Relaxed structures from a DFT study of Cu substituting for Sc at the Σ3 (112)[1-10] symmetric tilt grain boundary in L12 Al3Sc

They can include metastable forms and reference structures, such as a clean host or a free molecule. Learned potentials proposed many of the starting structures, and made any amorphous part.

A periodic cell (Al180CuSc59), relaxed in r2SCAN with the first 40 atoms held:
240
Lattice="11.5587 7.0782 0 -11.5587 7.0782 0 0 0 25.6101" pbc="T T T"
Sc 0 2.244 0.125
Sc 0 9.322 0.125
Al -7.167 4.613 0.354
Al -4.392 4.613 0.354
Al 4.392 4.613 0.354
Al 7.167 4.613 0.354
Al -1.486 4.699 0.416
Al 1.485 4.699 0.416
Al -1.486 11.777 0.416
Al 1.485 11.777 0.416
Sc -2.957 2.21 0.86
Sc 2.957 2.21 0.86
Al -5.78 9.195 0.866
Al 5.779 9.195 0.866
Sc -2.957 9.288 0.86
Sc 2.957 9.288 0.86
Al -10.169 7.025 1.826
Al -1.39 7.025 1.826
Al 1.39 7.025 1.826
Al 10.169 7.025 1.826
Al -7.186 6.944 1.862
Al -4.374 6.944 1.862
Al 4.373 6.943 1.862
Al 7.185 6.943 1.862
Al -5.78 4.835 23.697
Sc -2.883 4.805 23.654
Sc 2.883 4.805 23.654
Al 5.779 4.835 23.697
Sc -2.883 11.883 23.654
Sc 2.883 11.883 23.654
Al 0 4.733 23.753
Al 0 11.811 23.753
Al -9.997 7.127 24.718
Al -1.562 7.127 24.718
Al 1.562 7.127 24.718
Al 9.997 7.127 24.718
Al -7.208 7.172 24.718
Al -4.351 7.172 24.718
Al 4.351 7.172 24.718
Al 7.208 7.172 24.718
Al -2.898 4.575 2.748
Al 2.902 4.575 2.748
Al 2.902 11.653 2.749
Sc -5.778 4.566 2.782
Sc 0.002 4.619 2.783
Sc 5.781 4.566 2.783
Al -2.898 11.655 2.751
Sc 0.002 11.699 2.786
Al -1.42 2.222 3.416
Al 1.424 2.224 3.417
Al -1.421 9.302 3.411
Al 1.425 9.303 3.413
Al -7.222 9.282 3.476
Al -4.334 9.285 3.477
Al 4.338 9.283 3.477
Al 7.226 9.284 3.478
Sc -8.674 6.972 4.365
Al -5.779 6.968 4.361
Sc -2.882 6.973 4.363
Al 0.003 6.989 4.354
Sc 2.888 6.971 4.362
Al 5.783 6.969 4.362
Sc 8.678 6.974 4.368
Al 0.002 14.067 4.363
Al -7.223 4.619 5.238
Al -4.329 4.618 5.234
Al -1.441 4.628 5.229
Al 1.448 4.626 5.228
Al 4.338 4.619 5.236
Al 7.231 4.621 5.238
Al -1.441 11.712 5.237
Al 1.446 11.711 5.235
Al -2.876 2.26 6.006
Sc 0.002 2.265 5.994
Al 2.883 2.26 6.003
Sc -5.779 9.325 6.01
Al -2.88 9.343 5.995
Sc 0.003 9.345 5.981
Al 2.888 9.344 5.995
Sc 5.787 9.325 6.013
Al -10.118 6.978 6.887
Al -7.233 6.966 6.873
Al -4.327 6.965 6.867
Al -1.437 6.98 6.872
Al 1.445 6.978 6.871
Al 4.336 6.965 6.869
Al 7.243 6.969 6.879
Al 10.125 6.981 6.891
Al -5.774 4.602 7.764
Sc -2.888 4.624 7.769
Al 0.005 4.63 7.758
Sc 2.898 4.622 7.768
Al 5.784 4.604 7.764
Sc -2.887 11.705 7.786
Al 0.004 11.713 7.769
Sc 2.897 11.701 7.782
Al -1.431 2.263 8.517
Al 1.437 2.262 8.51
Al -7.232 9.315 8.494
Al -4.328 9.31 8.482
Al -1.428 9.338 8.484
Al 1.437 9.338 8.484
Al 4.338 9.311 8.483
Al 7.244 9.319 8.507
Sc -5.782 6.962 9.347
Al -8.658 6.979 9.407
Al -2.9 6.968 9.388
Sc 0.005 7 9.397
Al 2.91 6.967 9.387
Sc 5.791 6.964 9.351
Al 8.669 6.986 9.419
Sc 0.003 14.086 9.441
Al -1.476 4.713 10.368
Al 1.493 4.712 10.365
Al -1.494 11.807 10.42
Al 1.498 11.799 10.406
Al -7.191 4.673 10.499
Al -4.349 4.677 10.491
Al 4.362 4.677 10.491
Al 7.202 4.68 10.511
Sc -2.853 2.312 10.924
Sc 2.875 2.303 10.897
Al -5.777 9.336 10.9
Al 5.787 9.336 10.907
Sc -2.877 9.368 10.854
Al 0.001 9.441 10.949
Sc 2.882 9.367 10.855
Al 0.005 2.366 11.028
Al -7.216 6.997 11.927
Al -4.357 6.998 11.914
Al -1.551 7.044 11.905
Al 1.56 7.046 11.903
Al 4.366 7 11.915
Al 7.234 7.005 11.933
Al -10.008 7.068 11.952
Al 10.032 7.082 11.985
Sc 0.011 4.853 12.922
Sc 0.007 11.935 12.972
Al 1.477 9.45 13.227
Al -7.147 9.522 13.185
Al -4.375 9.532 13.167
Al -1.473 9.451 13.226
Al 4.383 9.527 13.167
Al 7.148 9.52 13.197
Al 1.449 2.412 13.331
Al -1.366 2.426 13.408
Sc -2.979 4.859 13.608
Sc 2.994 4.874 13.607
Al -5.785 4.939 13.666
Al 5.794 4.944 13.658
Sc -2.956 11.939 13.661
Sc 2.967 11.929 13.661
Al -10.157 7.095 14.633
Al -1.389 7.086 14.621
Al 1.392 7.089 14.619
Al -7.175 7.195 14.667
Al -4.359 7.191 14.658
Al 4.365 7.194 14.66
Al 7.174 7.197 14.676
Al 10.164 7.163 14.684
Al 2.926 2.485 15.548
Cu 0.341 2.131 15.617
Al -2.899 2.451 15.554
Sc -0.002 9.509 15.59
Sc -5.756 9.569 15.59
Al -2.889 9.565 15.552
Al 2.887 9.568 15.553
Sc 5.752 9.57 15.593
Al -1.371 4.707 16.092
Al 1.375 4.732 16.104
Al -4.32 4.842 16.249
Al -1.415 11.93 16.204
Al 1.416 11.923 16.206
Al 4.32 4.847 16.255
Al -7.227 4.857 16.276
Al 7.226 4.854 16.271
Al -0.015 0.097 17.13
Al -0.003 7.114 17.118
Sc -2.878 7.157 17.146
Sc 2.875 7.16 17.148
Sc -8.668 7.164 17.163
Al -5.772 7.172 17.155
Al 5.766 7.178 17.161
Sc 8.646 7.151 17.178
Al -1.414 2.443 17.914
Al 1.423 2.45 17.967
Al -7.23 9.522 18.023
Al -4.326 9.524 18.035
Al -1.442 9.511 18.024
Al 1.44 9.511 18.025
Al 4.323 9.529 18.037
Al 7.225 9.518 18.027
Sc -5.763 4.819 18.787
Al -2.867 4.788 18.764
Sc -0.003 4.813 18.764
Al 2.865 4.793 18.762
Sc 5.765 4.821 18.788
Al -2.882 11.878 18.788
Sc 0.001 11.886 18.777
Al 2.882 11.886 18.785
Al -10.124 7.186 19.646
Al 10.12 7.191 19.648
Al -7.227 7.187 19.657
Al -4.324 7.186 19.657
Al -1.438 7.168 19.654
Al 1.435 7.166 19.655
Al 4.32 7.189 19.659
Al 7.223 7.191 19.665
Al -0.006 2.455 20.501
Al -0.002 9.527 20.549
Al 5.773 9.555 20.55
Sc -2.899 2.46 20.56
Sc 2.893 2.457 20.557
Sc -2.888 9.535 20.563
Sc 2.883 9.535 20.564
Al -5.777 9.554 20.55
Al -7.227 4.848 21.273
Al -4.328 4.849 21.27
Al -1.435 4.818 21.275
Al 1.431 4.819 21.274
Al 4.327 4.848 21.273
Al 7.227 4.848 21.273
Al -1.432 11.906 21.282
Al 1.43 11.907 21.281
Sc -5.781 7.203 22.139
Sc 5.779 7.203 22.14
Sc -0.002 0.102 22.181
Al -8.656 7.199 22.186
Al -2.903 7.195 22.184
Sc -0.001 7.164 22.199
Al 2.901 7.194 22.183
Al 8.654 7.2 22.187
Al -1.494 2.383 23.169
Al 1.49 2.383 23.168
Al -1.492 9.459 23.171
Al 1.49 9.458 23.172
Al -7.199 9.494 23.28
Al -4.36 9.494 23.278
Al 4.356 9.492 23.281
Al 7.195 9.495 23.281

A periodic cell (Al180CuSc59), relaxed in r2SCAN with the first 40 atoms held:
240
Lattice="11.5587 7.0782 0 -11.5587 7.0782 0 0 0 25.6101" pbc="T T T"
Sc 0 2.244 0.125
Sc 0 9.322 0.125
Al -7.167 4.613 0.354
Al -4.392 4.613 0.354
Al 4.392 4.613 0.354
Al 7.167 4.613 0.354
Al -1.486 4.699 0.416
Al 1.485 4.699 0.416
Al -1.486 11.777 0.416
Al 1.485 11.777 0.416
Sc -2.957 2.21 0.86
Sc 2.957 2.21 0.86
Al -5.78 9.195 0.866
Al 5.779 9.195 0.866
Sc -2.957 9.288 0.86
Sc 2.957 9.288 0.86
Al -10.169 7.025 1.826
Al -1.39 7.025 1.826
Al 1.39 7.025 1.826
Al 10.169 7.025 1.826
Al -7.186 6.944 1.862
Al -4.374 6.944 1.862
Al 4.373 6.943 1.862
Al 7.185 6.943 1.862
Al -5.78 4.835 23.697
Sc -2.883 4.805 23.654
Sc 2.883 4.805 23.654
Al 5.779 4.835 23.697
Sc -2.883 11.883 23.654
Sc 2.883 11.883 23.654
Al 0 4.733 23.753
Al 0 11.811 23.753
Al -9.997 7.127 24.718
Al -1.562 7.127 24.718
Al 1.562 7.127 24.718
Al 9.997 7.127 24.718
Al -7.208 7.172 24.718
Al -4.351 7.172 24.718
Al 4.351 7.172 24.718
Al 7.208 7.172 24.718
Al -2.899 4.577 2.749
Al 2.902 4.575 2.746
Al -2.899 11.654 2.747
Al 2.902 11.655 2.749
Sc -5.779 4.568 2.784
Sc 0.002 4.62 2.783
Sc 5.781 4.565 2.781
Sc 0.002 11.698 2.784
Al -1.421 2.224 3.413
Al 1.425 2.224 3.415
Al -1.422 9.301 3.413
Al 1.424 9.304 3.414
Al -7.22 9.282 3.477
Al -4.335 9.283 3.478
Al 4.337 9.284 3.472
Al 7.225 9.285 3.473
Sc -8.671 6.973 4.366
Al -5.778 6.968 4.366
Sc -2.883 6.974 4.367
Al 0 6.989 4.356
Sc 2.884 6.973 4.361
Al 5.781 6.97 4.356
Sc 8.679 6.973 4.361
Al 0.005 14.067 4.356
Al -7.222 4.624 5.241
Al -4.331 4.624 5.239
Al -1.442 4.63 5.231
Al 1.447 4.628 5.228
Al 4.335 4.618 5.233
Al 7.23 4.617 5.231
Al -1.441 11.707 5.229
Al 1.449 11.708 5.231
Al -2.876 2.265 5.992
Sc 0.006 2.266 5.986
Al 2.888 2.26 6.005
Sc -5.777 9.323 6.013
Al -2.882 9.337 6.003
Sc -0.001 9.344 5.985
Al 2.883 9.345 5.993
Sc 5.782 9.327 6.002
Al -10.11 6.98 6.884
Al -7.225 6.967 6.882
Al -4.328 6.967 6.881
Al -1.441 6.98 6.882
Al 1.439 6.979 6.874
Al 4.328 6.968 6.859
Al 7.236 6.968 6.859
Al 10.127 6.98 6.875
Al -5.776 4.61 7.773
Sc -2.89 4.624 7.779
Al 0.003 4.629 7.756
Sc 2.896 4.623 7.763
Al 5.783 4.605 7.76
Sc -2.888 11.701 7.763
Al 0.005 11.708 7.756
Sc 2.899 11.704 7.781
Al -1.423 2.258 8.49
Al 1.447 2.262 8.506
Al -7.225 9.32 8.507
Al -4.329 9.319 8.506
Al -1.437 9.338 8.5
Al 1.432 9.337 8.489
Al 4.33 9.315 8.474
Al 7.234 9.314 8.475
Sc 5.783 6.973 9.325
Al -8.645 6.98 9.412
Sc -5.777 6.98 9.38
Al -2.905 6.978 9.407
Sc -0.004 6.994 9.414
Al 2.904 6.969 9.382
Al 8.663 6.969 9.382
Sc 0.013 14.073 9.417
Al -1.491 4.707 10.383
Al 1.506 4.71 10.381
Al 4.369 4.683 10.444
Al 7.201 4.684 10.445
Al -1.496 11.789 10.38
Al 1.501 11.787 10.383
Al -7.195 4.692 10.53
Al -4.354 4.689 10.519
Sc -2.883 2.287 10.855
Sc 2.906 2.304 10.91
Al 5.781 9.335 10.893
Sc -2.893 9.38 10.897
Sc 2.89 9.366 10.855
Al 0.009 2.356 10.961
Al -5.776 9.362 10.987
Al -0.001 9.434 10.957
Al -9.986 7.042 11.933
Al -1.562 7.039 11.928
Al 1.551 7.047 11.912
Al 4.351 7.001 11.903
Al 7.213 7.001 11.9
Al 10.014 7.046 11.912
Al -7.194 7.03 11.977
Al -4.349 7.023 11.956
Sc 0.01 4.821 12.925
Sc 0.001 11.9 12.922
Al -1.481 2.374 13.227
Al 1.491 9.457 13.228
Al 4.392 9.542 13.168
Al 7.168 9.54 13.168
Al 1.484 2.37 13.26
Al -1.48 9.446 13.252
Al -7.091 9.598 13.335
Al -4.433 9.594 13.299
Sc 2.942 4.883 13.613
Al 5.782 4.986 13.619
Sc -2.934 11.967 13.612
Sc -2.946 4.853 13.658
Al -5.78 4.953 13.677
Sc 2.953 11.941 13.666
Al -10.184 7.12 14.639
Al -1.373 7.117 14.633
Al 1.4 7.122 14.629
Al 10.163 7.123 14.632
Al -7.179 7.215 14.704
Al -4.35 7.17 14.67
Al 4.37 7.197 14.658
Al 7.19 7.196 14.657
Sc -0.012 2.441 15.594
Al -2.907 2.492 15.552
Al 2.951 2.479 15.559
Cu -5.611 9.153 15.61
Sc 0.007 9.52 15.592
Al -2.937 9.571 15.552
Al 2.905 9.569 15.555
Sc 5.778 9.568 15.591
Al -1.419 4.837 16.211
Al 1.444 4.83 16.187
Al 4.391 4.769 16.191
Al 7.163 4.77 16.19
Al -1.448 11.907 16.195
Al 1.419 11.916 16.212
Al -7.224 4.86 16.278
Al -4.333 4.856 16.277
Al 5.778 7.151 17.14
Al -0.009 0.08 17.157
Sc -8.696 7.153 17.172
Al -5.784 7.167 17.153
Sc -2.871 7.159 17.165
Al 0.006 7.156 17.154
Sc 2.889 7.166 17.153
Sc 8.667 7.168 17.152
Al -7.186 9.53 17.939
Al -1.45 2.442 18.031
Al 1.456 2.432 18.021
Al -4.372 9.534 17.959
Al -1.46 9.513 18.017
Al 1.447 9.516 18.03
Al 4.331 9.525 18.032
Al 7.225 9.525 18.033
Sc -5.779 4.822 18.806
Al -2.878 4.805 18.788
Sc 0.022 4.799 18.763
Al 2.901 4.792 18.763
Sc 5.777 4.841 18.797
Al -2.904 11.871 18.759
Sc -0.02 11.877 18.765
Al 2.878 11.882 18.789
Al -7.23 7.2 19.643
Al -4.33 7.199 19.641
Al -10.126 7.177 19.674
Al -1.436 7.176 19.669
Al 1.443 7.173 19.668
Al 4.327 7.186 19.652
Al 7.229 7.186 19.652
Al 10.113 7.177 19.669
Al -0.003 2.449 20.547
Al 0 9.527 20.548
Al -5.782 9.556 20.503
Sc -2.9 2.458 20.567
Sc 2.889 2.459 20.562
Sc -2.893 9.536 20.559
Sc 2.896 9.536 20.567
Al 5.777 9.554 20.556
Al -1.429 4.824 21.281
Al 1.434 4.826 21.278
Al 4.328 4.844 21.271
Al 7.23 4.844 21.268
Al -7.229 4.852 21.278
Al -4.329 4.852 21.275
Al -1.436 11.902 21.279
Al 1.428 11.904 21.281
Sc -5.78 7.211 22.117
Sc 5.779 7.196 22.133
Sc -0.001 0.093 22.211
Al -8.657 7.2 22.188
Al -2.903 7.2 22.187
Sc -0.001 7.171 22.21
Al 2.902 7.195 22.186
Al 8.654 7.196 22.185
Al -1.494 2.381 23.175
Al 1.49 2.382 23.175
Al -1.493 9.46 23.174
Al 1.492 9.459 23.175
Al -7.202 9.493 23.282
Al -4.36 9.494 23.278
Al 4.359 9.492 23.278
Al 7.197 9.493 23.279

A periodic cell (Al180CuSc59), relaxed in r2SCAN with the first 40 atoms held:
240
Lattice="11.5587 7.0782 0 -11.5587 7.0782 0 0 0 25.6101" pbc="T T T"
Sc 0 2.244 0.125
Sc 0 9.322 0.125
Al -7.167 4.613 0.354
Al -4.392 4.613 0.354
Al 4.392 4.613 0.354
Al 7.167 4.613 0.354
Al -1.486 4.699 0.416
Al 1.485 4.699 0.416
Al -1.486 11.777 0.416
Al 1.485 11.777 0.416
Sc -2.957 2.21 0.86
Sc 2.957 2.21 0.86
Al -5.78 9.195 0.866
Al 5.779 9.195 0.866
Sc -2.957 9.288 0.86
Sc 2.957 9.288 0.86
Al -10.169 7.025 1.826
Al -1.39 7.025 1.826
Al 1.39 7.025 1.826
Al 10.169 7.025 1.826
Al -7.186 6.944 1.862
Al -4.374 6.944 1.862
Al 4.373 6.943 1.862
Al 7.185 6.943 1.862
Al -5.78 4.835 23.697
Sc -2.883 4.805 23.654
Sc 2.883 4.805 23.654
Al 5.779 4.835 23.697
Sc -2.883 11.883 23.654
Sc 2.883 11.883 23.654
Al 0 4.733 23.753
Al 0 11.811 23.753
Al -9.997 7.127 24.718
Al -1.562 7.127 24.718
Al 1.562 7.127 24.718
Al 9.997 7.127 24.718
Al -7.208 7.172 24.718
Al -4.351 7.172 24.718
Al 4.351 7.172 24.718
Al 7.208 7.172 24.718
Al -2.898 4.576 2.745
Al 2.905 4.572 2.749
Al -2.902 11.653 2.749
Al 2.9 11.652 2.744
Sc -5.779 4.563 2.781
Sc 0.005 4.619 2.78
Sc 5.78 4.575 2.803
Sc -0.003 11.697 2.78
Al -1.422 2.222 3.409
Al 1.423 2.222 3.411
Al -1.421 9.298 3.41
Al 1.423 9.302 3.41
Al -7.22 9.283 3.473
Al -4.337 9.285 3.475
Al 4.332 9.281 3.471
Al 7.227 9.282 3.473
Sc -8.672 6.971 4.358
Al -5.779 6.968 4.355
Sc -2.884 6.971 4.359
Al 0.002 6.984 4.356
Sc 2.885 6.969 4.356
Al 5.78 6.969 4.377
Sc 8.676 6.971 4.358
Al 0 14.061 4.355
Al -7.226 4.621 5.23
Al -4.329 4.62 5.229
Al -1.441 4.624 5.223
Al 1.45 4.625 5.229
Al -1.445 11.704 5.229
Al 1.445 11.701 5.221
Al 4.341 4.633 5.263
Al 7.222 4.633 5.261
Al -2.892 2.257 5.99
Sc -0.011 2.252 5.981
Al 2.886 2.26 5.994
Sc -5.778 9.328 6.007
Al -2.883 9.337 5.992
Sc 0.012 9.33 5.982
Al 2.895 9.337 5.991
Sc 5.78 9.339 5.978
Al -10.123 6.965 6.866
Al -7.23 6.956 6.861
Al -4.326 6.958 6.86
Al -1.432 6.968 6.867
Al 1.464 6.962 6.878
Al 4.38 6.965 6.931
Al 7.181 6.965 6.93
Al 10.098 6.964 6.878
Al -5.778 4.579 7.749
Al 0.007 4.62 7.75
Al -0.004 11.697 7.749
Sc -2.891 4.613 7.762
Sc 2.892 4.601 7.771
Al 5.783 4.664 7.848
Sc -2.887 11.68 7.769
Sc 2.892 11.691 7.76
Al -1.443 2.244 8.475
Al 1.431 2.24 8.475
Al -7.227 9.3 8.474
Al -4.329 9.3 8.474
Al -1.43 9.316 8.474
Al 1.445 9.324 8.476
Al 4.358 9.265 8.47
Al 7.198 9.261 8.473
Sc -5.779 6.932 9.332
Al -8.655 6.948 9.379
Al -2.902 6.95 9.379
Sc 0.016 6.983 9.402
Al 3.028 6.953 9.4
Al 8.534 6.955 9.398
Sc -0.014 14.06 9.4
Cu 5.777 6.508 9.763
Al -1.491 4.702 10.356
Al 1.513 4.701 10.365
Al -1.511 11.781 10.364
Al 1.495 11.781 10.356
Al -7.194 4.643 10.49
Al -4.362 4.646 10.49
Al 4.343 4.622 10.582
Al 7.217 4.623 10.581
Sc -2.861 2.295 10.841
Sc 2.873 2.256 10.845
Al 5.778 9.113 10.804
Sc -2.871 9.336 10.844
Sc 2.862 9.371 10.844
Al -0.001 2.345 10.935
Al -5.779 9.295 10.89
Al 0.001 9.424 10.935
Al -10.004 7.02 11.903
Al -7.215 6.976 11.909
Al -4.344 6.976 11.907
Al -1.557 7.019 11.903
Al 1.571 7.031 11.893
Al 4.346 6.981 11.928
Al 7.211 6.982 11.926
Al 9.988 7.03 11.891
Sc 0.009 4.824 12.896
Sc -0.007 11.903 12.895
Al 4.407 9.528 13.119
Al 7.152 9.528 13.118
Al -1.481 2.368 13.213
Al 1.482 2.367 13.215
Al -1.48 9.444 13.214
Al 1.482 9.448 13.214
Al -7.169 9.527 13.152
Al -4.389 9.526 13.151
Sc -2.963 4.846 13.64
Sc 2.964 4.86 13.642
Al -5.78 4.955 13.649
Al 5.779 4.963 13.644
Sc -2.965 11.939 13.638
Sc 2.961 11.925 13.641
Al -10.176 7.115 14.617
Al -1.384 7.116 14.617
Al 1.396 7.122 14.617
Al 10.162 7.123 14.616
Al -7.185 7.203 14.656
Al -4.374 7.202 14.655
Al 4.376 7.213 14.667
Al 7.184 7.212 14.667
Al -2.904 2.495 15.536
Al 2.9 2.502 15.541
Al -2.902 9.58 15.539
Al 2.903 9.574 15.538
Sc -0.003 2.452 15.577
Sc 0.001 9.53 15.577
Sc -5.78 9.591 15.573
Sc 5.779 9.591 15.558
Al -1.427 4.846 16.207
Al 1.422 4.853 16.202
Al -1.422 11.93 16.203
Al 1.425 11.926 16.206
Al -7.225 4.868 16.263
Al -4.335 4.869 16.262
Al 4.332 4.872 16.267
Al 7.226 4.873 16.266
Al -0.001 0.088 17.147
Al -5.779 7.189 17.149
Al -0.001 7.166 17.147
Sc -8.676 7.184 17.151
Sc -2.885 7.185 17.15
Sc 2.882 7.185 17.158
Al 5.779 7.194 17.155
Sc 8.675 7.186 17.157
Al -1.448 2.454 18.02
Al 1.443 2.451 18.021
Al -7.228 9.542 18.024
Al -4.334 9.542 18.024
Al -1.446 9.531 18.02
Al 1.446 9.531 18.021
Al 4.331 9.543 18.022
Al 7.224 9.543 18.024
Sc -5.78 4.839 18.794
Al -2.882 4.82 18.785
Sc 0 4.817 18.776
Al 2.881 4.821 18.785
Sc 5.779 4.838 18.797
Al -2.882 11.898 18.785
Sc 0 11.896 18.775
Al 2.88 11.899 18.786
Al -10.12 7.187 19.668
Al -7.233 7.2 19.658
Al -4.327 7.2 19.657
Al -1.44 7.187 19.667
Al 1.438 7.187 19.669
Al 4.327 7.201 19.66
Al 7.231 7.202 19.659
Al 10.119 7.188 19.669
Al -0.002 2.458 20.548
Al -0.001 9.537 20.549
Al 5.778 9.566 20.548
Sc -2.895 2.468 20.565
Sc 2.892 2.468 20.563
Sc -2.894 9.546 20.562
Sc 2.893 9.546 20.565
Al -5.78 9.565 20.551
Al -1.433 4.833 21.281
Al 1.431 4.833 21.281
Al -7.229 4.858 21.274
Al -4.329 4.858 21.272
Al 4.329 4.858 21.274
Al 7.23 4.858 21.272
Al -1.432 11.91 21.281
Al 1.431 11.912 21.281
Sc -5.779 7.208 22.138
Sc 5.78 7.209 22.138
Sc -0.001 0.097 22.209
Al -8.656 7.202 22.187
Al -2.903 7.202 22.186
Sc 0.001 7.174 22.207
Al 2.902 7.202 22.187
Al 8.655 7.202 22.187
Al -1.494 2.383 23.176
Al 1.492 2.383 23.175
Al -1.494 9.461 23.174
Al 1.491 9.461 23.175
Al -7.201 9.494 23.282
Al -4.36 9.496 23.281
Al 4.357 9.494 23.288
Al 7.198 9.495 23.286
